Relaxed crystal structures

CoPd (Cmcm), relaxed in r2SCAN:
{"group": "Cmcm", "cell": {"a": 2.652, "b": 9.784, "c": 4.045}, "sites": [["Co", "4c", 0, 0.0635, 0.25], ["Pd", "4c", 0, 0.3282, 0.25]]}

GdAu (Cmcm), relaxed in r2SCAN:
{"group": "Cmcm", "cell": {"a": 3.795, "b": 11.088, "c": 4.653}, "sites": [["Gd", "4c", 0, 0.1381, 0.25], ["Au", "4c", 0, 0.4113, 0.25]]}

GdIr (Cmcm), relaxed in r2SCAN:
{"group": "Cmcm", "cell": {"a": 3.978, "b": 10.641, "c": 4.139}, "sites": [["Gd", "4c", 0, 0.1461, 0.25], ["Ir", "4c", 0, 0.4217, 0.25]]}
